Relaxed structures: P63/m Ti3Se4(10-10) on Pm-3m HfRu(100)

3 cells of Ti3Se4(10-10) on 10 of HfRu(100), with [0001] along [013]; the film is strained by +3.3% and −4.9% in the plane and +0.7% along its normal. The learned potential PET-MAD placed the film on the substrate, for up to three pairs of terminations. DFT then relaxed up to 6 Å on each side of the interface, with the rest of the substrate held and the rest of the film rigid, and the same atoms of each slab alone.

The interface (40 Hf, 40 Ru, 48 Se and 36 Ti atoms), relaxed in r2SCAN+rVV10:
164
Lattice="3.2194 9.6583 0 -9.6583 3.2194 0 0 0 43.2" pbc="T T F"
Hf -9.655 3.223 7.507
Hf -6.436 3.223 7.507
Hf -3.217 3.223 7.507
Hf 0.003 3.223 7.507
Hf -6.436 6.442 7.507
Hf -3.217 6.442 7.507
Hf 0.003 6.442 7.507
Hf -6.436 9.662 7.507
Hf -3.217 9.662 7.507
Hf 0.003 9.662 7.507
Ru -1.609 1.608 9.046
Ru -8.048 4.827 9.046
Ru -4.829 4.827 9.046
Ru -1.609 4.827 9.046
Ru 1.61 4.827 9.046
Ru -4.829 8.047 9.046
Ru -1.609 8.047 9.046
Ru 1.61 8.047 9.046
Ru -4.829 11.266 9.046
Ru -1.609 11.266 9.046
Hf -9.656 3.219 10.734
Hf -6.436 3.219 10.734
Hf -3.217 3.219 10.734
Hf 0.003 3.219 10.734
Hf -6.436 6.439 10.734
Hf -3.217 6.439 10.734
Hf 0.003 6.439 10.734
Hf -6.436 9.658 10.734
Hf -3.217 9.658 10.734
Hf 0.003 9.658 10.734
Ru -4.829 1.61 12.336
Ru -1.61 1.61 12.336
Ru -8.049 4.829 12.336
Ru -4.829 4.829 12.336
Ru -1.61 4.829 12.336
Ru 1.61 4.829 12.336
Ru -4.829 8.049 12.336
Ru -1.61 8.049 12.336
Ru 1.61 8.049 12.336
Ru -4.829 11.268 12.336
Hf 0 0.003 13.92
Hf -0.003 3.219 13.942
Hf -0.004 6.438 13.921
Hf -6.432 9.657 13.95
Hf -6.433 3.219 13.964
Hf -3.227 3.221 13.992
Hf -6.43 6.439 13.957
Hf -3.224 6.436 13.985
Hf -3.219 9.657 13.963
Hf -0.006 9.664 13.972
Ru -4.83 1.618 15.538
Ru -1.627 1.623 15.544
Ru -8.05 4.828 15.525
Ru -1.618 4.822 15.548
Ru -8.044 8.047 15.523
Ru -4.813 8.038 15.519
Ru -1.612 8.049 15.53
Ru 1.602 8.053 15.514
Ru -4.827 11.259 15.507
Ru -4.82 4.826 15.552
Hf -0.012 0.008 17.068
Hf 0.008 3.215 17.134
Hf -0.019 6.433 17.068
Hf -6.425 3.211 17.214
Hf -6.413 6.458 17.187
Hf -3.221 9.648 17.217
Hf -6.424 9.692 17.168
Hf -0.032 9.68 17.245
Hf -3.253 3.232 17.329
Hf -3.241 6.418 17.299
Ru -5.008 4.896 18.645
Ru -1.532 7.959 18.616
Ru -4.904 8.134 18.555
Ru 1.57 8.06 18.643
Ru -1.639 11.242 18.573
Ru -4.897 11.358 18.571
Ru -1.514 1.591 18.714
Ru -8.074 4.831 18.693
Ru -1.461 4.796 18.688
Ru -8.021 8.128 18.788
Ti 0.101 6.404 19.963
Ti 3.032 9.528 20.026
Ti 0.251 3.156 20.111
Se -6.102 8.603 20.62
Se -6.689 5.34 20.741
Se -4.495 11.693 20.989
Se 1.219 8.173 21.356
Se -1.17 1.666 21.525
Se -0.412 4.891 21.815
Ti -8.368 4.223 22.22
Ti -7.516 7.301 22.19
Ti -6.258 10.461 22.304
Se -6.364 3.405 23.804
Se -5.333 6.619 23.765
Se -4.2 9.789 23.768
Se -7.635 9.171 24.028
Se -6.517 12.4 24.017
Se -8.702 5.957 24.063
Se -1.551 7.175 24.23
Se -0.487 10.37 24.212
Ti -1.406 1.728 24.292
Se -2.661 3.92 24.251
Ti -0.371 4.957 24.35
Ti 0.754 8.198 24.32
Ti -4.975 4.738 25.396
Ti -3.913 7.923 25.397
Ti -2.83 11.144 25.383
Ti -8.097 3.965 25.618
Ti -7.027 7.2 25.61
Ti -5.942 10.397 25.571
Ti -1.985 3.708 26.702
Ti -0.912 6.928 26.702
Ti 0.161 10.147 26.702
Se -0.756 1.513 26.762
Se 0.317 4.732 26.762
Se 1.39 7.952 26.762
Se -4.38 2.736 26.907
Se -3.307 5.955 26.907
Se -2.234 9.175 26.907
Se -6.702 5.288 27.225
Se -5.629 8.508 27.225
Se -4.556 11.727 27.225
Ti -4.584 4.592 28.68
Ti -3.511 7.812 28.68
Ti -2.438 11.031 28.68
Se -2.211 3.796 29.333
Se -1.138 7.016 29.333
Se -0.065 10.235 29.333
Se -6.054 3.295 30.247
Se -4.981 6.514 30.247
Se -3.908 9.733 30.247
Ti -3.68 2.506 30.902
Ti -2.607 5.726 30.902
Ti -1.534 8.945 30.902
Se -1.611 1.813 32.478
Se -0.538 5.033 32.478
Se 0.535 8.252 32.478
Se -3.964 4.388 32.648
Se -7.636 5.61 32.62
Se -2.891 7.607 32.648
Se -6.562 8.829 32.62
Se -1.818 10.827 32.648
Se -5.489 12.049 32.62
Ti -6.369 3.4 32.817
Ti -5.296 6.619 32.817
Ti -4.223 9.839 32.817
Ti -0.17 3.121 34.105
Ti 0.903 6.341 34.105
Ti 1.976 9.56 34.105
Ti -3.415 2.414 34.209
Ti -2.342 5.634 34.209
Ti -1.269 8.853 34.209
Ti -6.968 5.39 34.973
Ti -5.895 8.609 34.973
Ti -4.822 11.829 34.973
Se -5.757 3.195 35.335
Se -4.684 6.414 35.335
Se -3.611 9.634 35.335
Se -9.213 4.348 35.697
Se -8.139 7.567 35.697
Se -7.066 10.787 35.697
Se -1.994 3.731 35.77
Se -0.921 6.951 35.77
Se 0.152 10.17 35.77

The strained slab of P63/m Ti3Se4(10-10) alone (48 Se and 36 Ti atoms), relaxed in r2SCAN+rVV10:
84
Lattice="3.2194 9.6583 0 -9.6583 3.2194 0 0 0 28.8" pbc="T T F"
Ti 0.566 2.919 6.704
Ti 1.618 6.111 6.662
Ti 2.666 9.232 6.691
Se -5.827 8.566 6.938
Se -6.884 5.338 6.963
Se -4.741 11.792 6.956
Se -1.216 1.657 7.902
Se -0.157 4.92 7.944
Se 0.889 8.098 7.963
Ti -8.465 4.085 8.604
Ti -7.407 7.307 8.591
Ti -6.341 10.524 8.587
Se -6.363 3.387 10.099
Se -5.294 6.603 10.102
Se -4.221 9.825 10.104
Se -8.68 5.943 10.389
Se -7.61 9.162 10.391
Se -6.536 12.38 10.388
Ti -1.396 1.724 10.611
Se -2.627 3.922 10.555
Ti -0.329 4.948 10.62
Se -1.56 7.144 10.561
Ti 0.74 8.165 10.623
Se -0.48 10.366 10.557
Ti -4.97 4.709 11.711
Ti -3.897 7.929 11.71
Ti -2.824 11.151 11.71
Ti -8.092 3.957 11.936
Ti -7.02 7.178 11.94
Ti -5.948 10.397 11.939
Ti -1.978 3.7 13.029
Ti -0.905 6.919 13.029
Ti 0.168 10.139 13.029
Se -0.749 1.504 13.088
Se 0.324 4.724 13.088
Se 1.397 7.943 13.088
Se -4.373 2.727 13.233
Se -3.3 5.947 13.233
Se -2.227 9.166 13.233
Se -6.695 5.28 13.552
Se -5.622 8.499 13.552
Se -4.548 11.719 13.552
Ti -4.577 4.584 15.006
Ti -3.504 7.803 15.006
Ti -2.43 11.023 15.006
Se -2.204 3.788 15.659
Se -1.131 7.007 15.659
Se -0.058 10.227 15.659
Se -6.047 3.286 16.574
Se -4.974 6.505 16.574
Se -3.901 9.725 16.574
Ti -3.673 2.498 17.229
Ti -2.6 5.717 17.229
Ti -1.527 8.936 17.229
Se -1.604 1.805 18.804
Se -0.531 5.024 18.804
Se 0.542 8.243 18.804
Se -7.628 5.601 18.947
Se -6.555 8.821 18.947
Se -5.482 12.04 18.947
Se -3.957 4.379 18.975
Se -2.884 7.599 18.975
Se -1.811 10.818 18.975
Ti -6.362 3.391 19.143
Ti -5.289 6.611 19.143
Ti -4.216 9.83 19.143
Ti -0.163 3.113 20.431
Ti 0.91 6.332 20.431
Ti 1.984 9.552 20.431
Ti -3.408 2.405 20.535
Ti -2.335 5.625 20.535
Ti -1.262 8.844 20.535
Ti -6.961 5.381 21.299
Ti -5.888 8.601 21.299
Ti -4.815 11.82 21.299
Se -5.75 3.186 21.661
Se -4.677 6.406 21.661
Se -3.604 9.625 21.661
Se -9.205 4.339 22.023
Se -8.132 7.559 22.023
Se -7.059 10.778 22.023
Se -1.987 3.723 22.096
Se -0.914 6.942 22.096
Se 0.159 10.162 22.096

The interface (40 Hf, 40 Ru, 48 Se and 36 Ti atoms), relaxed in r2SCAN+rVV10:
164
Lattice="3.2194 9.6583 0 -9.6583 3.2194 0 0 0 43.2" pbc="T T F"
Ru -1.61 1.605 7.364
Ru -8.049 4.825 7.364
Ru -4.83 4.825 7.364
Ru -1.61 4.825 7.364
Ru -8.049 8.044 7.364
Ru -4.829 8.044 7.364
Ru -1.61 8.044 7.364
Ru 1.609 8.044 7.364
Ru -4.83 11.264 7.364
Ru -1.61 11.264 7.364
Hf -6.438 3.216 8.666
Hf -3.219 3.216 8.666
Hf 0.001 3.216 8.666
Hf -6.438 6.435 8.666
Hf -3.219 6.435 8.666
Hf 0.001 6.435 8.666
Hf -6.438 9.654 8.666
Hf -3.218 9.654 8.666
Hf 0.001 9.654 8.666
Hf -6.438 12.874 8.666
Ru -1.609 1.608 10.381
Ru -8.048 4.827 10.381
Ru -4.828 4.827 10.381
Ru -1.609 4.827 10.381
Ru -8.048 8.046 10.381
Ru -4.828 8.046 10.381
Ru -1.609 8.046 10.381
Ru 1.611 8.046 10.381
Ru -4.828 11.266 10.381
Ru -1.609 11.266 10.381
Hf 0 0 11.92
Hf -6.439 3.219 11.92
Hf -3.219 3.219 11.92
Hf 0 3.219 11.92
Hf -6.439 6.439 11.92
Hf -3.219 6.439 11.92
Hf 0 6.439 11.92
Hf -6.439 9.658 11.92
Hf -3.219 9.658 11.92
Hf 0 9.658 11.92
Ru -1.608 1.618 13.565
Ru -8.047 4.846 13.579
Ru -4.83 4.84 13.585
Ru -1.609 4.831 13.581
Ru -4.82 8.046 13.588
Ru -1.609 8.036 13.575
Ru 1.615 8.041 13.563
Ru -8.042 8.053 13.579
Ru -4.822 11.27 13.568
Ru -1.613 11.267 13.565
Hf 0.002 0.009 15.12
Hf -6.442 3.233 15.133
Hf -3.225 3.221 15.129
Hf -0.001 9.652 15.113
Hf -0.005 3.235 15.162
Hf -3.211 6.435 15.179
Hf 0.007 6.435 15.182
Hf -6.435 6.458 15.167
Hf -3.211 9.649 15.156
Hf -6.422 9.655 15.165
Ru 1.665 8.04 16.742
Ru -1.657 1.619 16.762
Ru -1.619 4.829 16.838
Ru -8.07 4.876 16.815
Ru -1.575 8.037 16.816
Ru -8.034 8.068 16.814
Ru -1.659 11.249 16.765
Ru -4.793 11.301 16.768
Ru -4.852 4.814 16.86
Ru -4.759 8.074 16.882
Hf -3.341 3.069 18.305
Hf 0.106 9.518 18.293
Hf -0.07 0.118 18.352
Hf -6.602 3.284 18.354
Hf -3.197 6.299 18.434
Hf -6.471 6.63 18.42
Hf -3.064 9.617 18.444
Hf -0.016 3.278 18.464
Hf 0.193 6.42 18.534
Hf -6.218 9.896 18.462
Se 1.619 7.99 20.431
Se -1.801 7.368 20.465
Se -0.796 10.673 20.48
Se -2.9 4.251 20.574
Se -0.47 1.533 20.655
Se 0.493 4.764 20.719
Se -4.541 9.949 20.792
Se -5.545 6.813 20.922
Se -6.613 3.569 20.993
Ti -7.866 5.78 21.186
Ti -6.906 8.976 21.226
Ti -5.707 12.149 21.171
Ti -4.28 2.864 22.183
Ti -3.201 6.086 22.219
Ti -2.132 9.23 22.159
Ti -1.171 3.572 22.324
Ti -0.103 6.814 22.31
Ti 0.974 10.003 22.256
Ti -5.168 10.265 23.338
Ti -7.291 3.814 23.43
Ti -6.229 7.036 23.397
Se -8.553 6.023 23.584
Se -3.838 8.058 23.65
Se -7.498 9.258 23.608
Se -2.755 11.235 23.633
Se -6.419 12.47 23.551
Se -4.899 4.824 23.667
Se -2.534 2.216 23.93
Se -0.378 8.696 23.924
Se -1.444 5.462 23.956
Ti -4.667 2.953 25.41
Ti -3.594 6.172 25.41
Ti -2.521 9.391 25.41
Se -7.043 3.74 26.063
Se -5.97 6.959 26.063
Se -4.897 10.178 26.063
Se -3.196 4.252 26.978
Se -2.123 7.471 26.978
Se -1.05 10.691 26.978
Ti -5.569 5.045 27.633
Ti -4.496 8.265 27.633
Ti -3.422 11.484 27.633
Se -7.684 5.754 29.094
Se -6.611 8.974 29.094
Se -5.538 12.193 29.094
Se -5.369 3.188 29.407
Se -4.296 6.408 29.407
Se -3.223 9.627 29.407
Se -1.736 1.988 29.554
Ti -2.96 4.192 29.611
Se -0.663 5.208 29.554
Ti -1.887 7.411 29.611
Se 0.41 8.427 29.554
Ti -0.813 10.631 29.611
Ti -9.071 4.439 30.71
Ti -7.998 7.659 30.71
Ti -6.925 10.878 30.71
Ti -5.981 5.186 30.945
Ti -4.907 8.406 30.945
Ti -3.834 11.625 30.945
Ti -2.446 2.226 31.997
Ti -1.373 5.445 31.997
Ti -0.3 8.665 31.997
Se -3.672 4.421 32.078
Se -2.599 7.64 32.078
Se -1.526 10.86 32.078
Se -0.043 3.214 32.222
Se 1.031 6.433 32.222
Se 2.104 9.653 32.222
Se -7.381 3.867 32.552
Se -6.308 7.086 32.552
Se -5.235 10.306 32.552
Ti 0.18 1.349 34.026
Ti 1.253 4.569 34.026
Ti 2.326 7.788 34.026
Se -2.269 2.16 34.657
Se -1.196 5.38 34.657
Se -0.123 8.599 34.657
Se -7.915 5.837 35.627
Se -6.842 9.057 35.627
Se -5.769 12.276 35.627
Ti -0.499 3.362 35.874
Ti 0.574 6.581 35.874
Ti 1.647 9.8 35.874

The strained slab of P63/m Ti3Se4(10-10) alone (48 Se and 36 Ti atoms), relaxed in r2SCAN+rVV10:
84
Lattice="3.2194 9.6583 0 -9.6583 3.2194 0 0 0 28.8" pbc="T T F"
Se -2.934 4.201 6.724
Se -1.861 7.421 6.724
Se -0.788 10.64 6.724
Se -0.52 1.608 6.781
Se 0.554 4.827 6.781
Se 1.627 8.047 6.781
Se -6.721 3.675 7.154
Se -5.648 6.894 7.154
Se -4.575 10.114 7.154
Ti -7.943 5.871 7.468
Ti -6.87 9.09 7.468
Ti -5.797 12.309 7.468
Ti -4.374 2.893 8.293
Ti -3.301 6.112 8.293
Ti -2.227 9.332 8.293
Ti -1.119 3.595 8.39
Ti -0.045 6.815 8.391
Ti 1.028 10.035 8.39
Ti -7.297 3.867 9.664
Ti -6.224 7.087 9.663
Ti -5.151 10.307 9.664
Se -8.574 6.081 9.835
Se -7.5 9.301 9.835
Se -6.427 12.521 9.835
Se -4.912 4.861 9.85
Se -3.839 8.081 9.85
Se -2.766 11.3 9.85
Se -2.555 2.287 10.012
Se -1.482 5.506 10.012
Se -0.409 8.726 10.012
Ti -4.636 2.981 11.603
Ti -3.563 6.201 11.603
Ti -2.49 9.42 11.603
Se -7.012 3.768 12.256
Se -5.939 6.988 12.256
Se -4.865 10.207 12.256
Se -3.165 4.28 13.171
Se -2.092 7.5 13.171
Se -1.019 10.719 13.171
Ti -5.538 5.074 13.826
Ti -4.464 8.294 13.826
Ti -3.391 11.513 13.826
Se -7.653 5.783 15.287
Se -6.58 9.003 15.287
Se -5.507 12.222 15.287
Se -5.338 3.217 15.6
Se -4.264 6.436 15.6
Se -3.191 9.656 15.6
Se -1.705 2.017 15.747
Se -0.632 5.237 15.747
Se 0.441 8.456 15.747
Ti -2.928 4.221 15.804
Ti -1.855 7.44 15.804
Ti -0.782 10.66 15.804
Ti -9.04 4.468 16.903
Ti -7.967 7.688 16.903
Ti -6.894 10.907 16.903
Ti -5.949 5.215 17.138
Ti -4.876 8.435 17.138
Ti -3.803 11.654 17.138
Ti -2.414 2.255 18.19
Ti -1.341 5.474 18.19
Ti -0.268 8.693 18.19
Se -3.641 4.45 18.27
Se -2.567 7.669 18.27
Se -1.494 10.889 18.27
Se -0.011 3.243 18.415
Se 1.062 6.462 18.415
Se 2.135 9.682 18.415
Se -7.35 3.896 18.745
Se -6.276 7.115 18.745
Se -5.203 10.335 18.745
Ti 0.211 1.378 20.219
Ti 1.284 4.598 20.219
Ti 2.357 7.817 20.219
Se -2.238 2.189 20.85
Se -1.165 5.409 20.85
Se -0.092 8.628 20.85
Se -7.884 5.866 21.82
Se -6.811 9.086 21.82
Se -5.737 12.305 21.82
Ti -0.468 3.39 22.067
Ti 0.605 6.61 22.067
Ti 1.679 9.829 22.067

The interface (40 Hf, 40 Ru, 48 Se and 36 Ti atoms), relaxed in r2SCAN+rVV10:
164
Lattice="3.2194 9.6583 0 -9.6583 3.2194 0 0 0 43.2" pbc="T T F"
Hf -9.655 3.223 6.902
Hf -6.436 3.223 6.902
Hf -3.217 3.223 6.902
Hf 0.003 3.223 6.902
Hf -6.436 6.442 6.902
Hf -3.217 6.442 6.902
Hf 0.003 6.442 6.902
Hf -6.436 9.662 6.902
Hf -3.217 9.662 6.902
Hf 0.003 9.662 6.902
Ru -1.609 1.608 8.441
Ru -8.048 4.827 8.441
Ru -4.829 4.827 8.441
Ru -1.609 4.827 8.441
Ru 1.61 4.827 8.441
Ru -4.829 8.047 8.441
Ru -1.609 8.047 8.441
Ru 1.61 8.047 8.441
Ru -4.829 11.266 8.441
Ru -1.609 11.266 8.441
Hf -9.656 3.219 10.129
Hf -6.436 3.219 10.129
Hf -3.217 3.219 10.129
Hf 0.003 3.219 10.129
Hf -6.436 6.439 10.129
Hf -3.217 6.439 10.129
Hf 0.003 6.439 10.129
Hf -6.436 9.658 10.129
Hf -3.217 9.658 10.129
Hf 0.003 9.658 10.129
Ru -4.829 1.61 11.731
Ru -1.61 1.61 11.731
Ru -8.049 4.829 11.731
Ru -4.829 4.829 11.731
Ru -1.61 4.829 11.731
Ru 1.61 4.829 11.731
Ru -4.829 8.049 11.731
Ru -1.61 8.049 11.731
Ru 1.61 8.049 11.731
Ru -4.829 11.268 11.731
Hf 0.001 0.003 13.319
Hf -0.003 3.22 13.316
Hf -6.432 6.44 13.336
Hf -0.007 6.442 13.312
Hf -6.431 9.661 13.327
Hf -0.006 9.664 13.325
Hf -6.436 3.22 13.379
Hf -3.226 3.22 13.368
Hf -3.223 6.435 13.383
Hf -3.219 9.658 13.38
Ru -4.853 1.62 14.947
Ru -1.614 1.618 14.906
Ru -8.029 4.827 14.919
Ru -1.636 4.838 14.93
Ru -1.641 8.046 14.936
Ru 1.614 8.045 14.905
Ru -8.04 8.056 14.899
Ru -4.834 4.823 14.98
Ru -4.815 8.036 14.977
Ru -4.804 11.264 14.956
Hf -9.611 3.209 16.482
Hf 0.037 3.256 16.469
Hf -0.021 6.444 16.465
Hf -6.395 9.641 16.518
Hf -0.06 9.656 16.487
Hf -3.273 3.236 16.65
Hf -6.419 6.417 16.559
Hf -6.435 3.234 16.725
Hf -3.257 6.429 16.735
Hf -3.226 9.665 16.719
Ru -1.515 1.531 17.918
Ru -1.393 4.774 18.041
Ru -1.457 7.992 18.03
Ru -1.564 11.222 18.004
Ru -8.191 4.969 18.116
Ru 1.64 8.034 18.078
Ru -7.96 8.179 18.133
Ru -5.013 4.902 18.166
Ru -4.937 8.058 18.225
Ru -4.951 11.285 18.251
Se 0.057 6.408 19.333
Se -0.323 2.974 19.427
Se 0.374 9.787 19.379
Ti -6.769 6.593 19.595
Ti -6.277 9.726 19.649
Ti 3.039 9.504 19.655
Se -4.035 11.275 20.901
Se -4.855 7.959 20.982
Se -5.856 4.702 21.086
Se -3.614 2.249 21.409
Se -2.524 5.447 21.36
Se -1.533 8.649 21.436
Se 2.13 7.533 21.687
Se -0.054 1.075 21.849
Se 1.096 4.298 21.772
Ti -1.299 3.316 21.895
Ti -0.217 6.472 21.97
Ti 0.797 9.691 21.992
Ti -7.325 3.404 22.749
Ti -5.151 9.898 22.744
Ti -6.238 6.652 22.773
Ti -3.196 7.427 22.929
Ti -2.183 10.654 22.876
Ti -4.209 4.217 22.976
Ti -0.714 1.2 24.22
Ti 0.43 4.487 24.174
Ti 1.477 7.684 24.152
Se -1.895 3.45 24.325
Se -7.901 5.424 24.321
Se -6.814 8.666 24.312
Se -5.754 11.865 24.327
Se -0.86 6.67 24.366
Se 0.173 9.89 24.378
Se -5.573 2.861 24.625
Se -4.5 6.08 24.625
Se -3.427 9.3 24.625
Ti -7.685 3.575 26.079
Ti -6.612 6.794 26.079
Ti -5.539 10.014 26.079
Se -0.402 1.143 26.732
Se 0.671 4.362 26.732
Se 1.744 7.581 26.732
Se -6.214 4.874 27.647
Se -5.141 8.094 27.647
Se -4.068 11.313 27.647
Ti -8.586 5.668 28.302
Ti -7.513 8.887 28.302
Ti -6.44 12.107 28.302
Se -1.044 3.157 29.763
Se 0.03 6.377 29.763
Se 1.103 9.596 29.763
Se -8.386 3.811 30.076
Se -7.313 7.03 30.076
Se -6.24 10.249 30.076
Se -4.754 2.611 30.223
Se -3.681 5.83 30.223
Se -2.608 9.05 30.223
Ti -5.999 4.809 30.316
Ti -4.926 8.029 30.316
Ti -3.853 11.248 30.316
Ti -2.446 1.835 31.418
Ti -1.373 5.055 31.418
Ti -0.3 8.274 31.418
Ti 0.665 2.585 31.579
Ti 1.739 5.804 31.579
Ti 2.812 9.023 31.579
Ti -5.509 2.858 32.528
Ti -4.436 6.077 32.528
Ti -3.363 9.297 32.528
Se -6.698 5.041 32.827
Se -5.625 8.261 32.827
Se -4.552 11.48 32.827
Se -3.164 3.865 33.038
Se -2.091 7.084 33.038
Se -1.018 10.303 33.038
Se -0.663 1.24 33.221
Se 0.41 4.46 33.221
Se 1.483 7.679 33.221
Ti -2.576 1.879 34.647
Ti -1.503 5.098 34.647
Ti -0.43 8.318 34.647
Se -1.801 3.411 36.336
Se -0.728 6.63 36.336
Se 0.345 9.85 36.336

The strained slab of P63/m Ti3Se4(10-10) alone (48 Se and 36 Ti atoms), relaxed in r2SCAN+rVV10:
84
Lattice="3.2194 9.6583 0 -9.6583 3.2194 0 0 0 32" pbc="T T F"
Se -1.876 8.791 6.939
Se -5.109 2.667 6.98
Se -3.927 5.925 6.954
Ti -4.06 4.141 8.557
Ti -2.863 7.318 8.588
Ti -1.789 10.557 8.592
Se -5.956 4.783 9.992
Se -4.824 8.009 9.98
Se -3.772 11.175 9.986
Se -3.473 2.17 10.191
Se -2.407 5.378 10.195
Se -1.36 8.614 10.302
Se 0.044 0.983 10.378
Se 1.124 4.22 10.38
Se 2.192 7.429 10.388
Ti -1.134 3.175 10.668
Ti -0.078 6.411 10.684
Ti 0.989 9.603 10.684
Ti -7.329 3.429 11.599
Ti -6.241 6.689 11.601
Ti -5.178 9.884 11.616
Ti -4.164 4.18 11.771
Ti -3.094 7.384 11.797
Ti -2.008 10.635 11.798
Ti -0.629 1.224 12.866
Ti 0.439 4.432 12.866
Ti 1.506 7.661 12.872
Se -1.894 3.427 13.043
Se -7.902 5.431 13.098
Se -0.819 6.636 13.068
Se -6.841 8.654 13.11
Se 0.26 9.874 13.067
Se -5.766 11.874 13.109
Se -5.569 2.858 13.407
Se -4.496 6.078 13.407
Se -3.423 9.297 13.407
Ti -7.681 3.572 14.862
Ti -6.608 6.792 14.862
Ti -5.535 10.011 14.862
Se -0.398 1.14 15.515
Se 0.675 4.359 15.515
Se 1.748 7.579 15.515
Se -6.21 4.872 16.429
Se -5.137 8.091 16.429
Se -4.064 11.31 16.429
Ti -8.582 5.665 17.084
Ti -7.509 8.884 17.084
Ti -6.436 12.104 17.084
Se -1.04 3.155 18.546
Se 0.034 6.374 18.546
Se 1.107 9.594 18.546
Se -8.383 3.808 18.858
Se -7.309 7.027 18.858
Se -6.236 10.247 18.858
Se -4.75 2.608 19.006
Se -3.677 5.827 19.006
Se -2.604 9.047 19.006
Ti -5.995 4.807 19.099
Ti -4.922 8.026 19.099
Ti -3.849 11.246 19.099
Ti -2.442 1.833 20.2
Ti -1.369 5.052 20.2
Ti -0.296 8.272 20.2
Ti 0.669 2.582 20.362
Ti 1.743 5.801 20.362
Ti 2.816 9.021 20.362
Ti -5.505 2.855 21.311
Ti -4.432 6.075 21.311
Ti -3.359 9.294 21.311
Se -6.694 5.038 21.61
Se -5.621 8.258 21.61
Se -4.548 11.477 21.61
Se -3.16 3.862 21.821
Se -2.087 7.081 21.821
Se -1.014 10.301 21.821
Se -0.66 1.238 22.003
Se 0.413 4.457 22.003
Se 1.487 7.676 22.003
Ti -2.572 1.876 23.429
Ti -1.499 5.096 23.429
Ti -0.426 8.315 23.429
Se -1.797 3.408 25.119
Se -0.724 6.628 25.119
Se 0.349 9.847 25.119
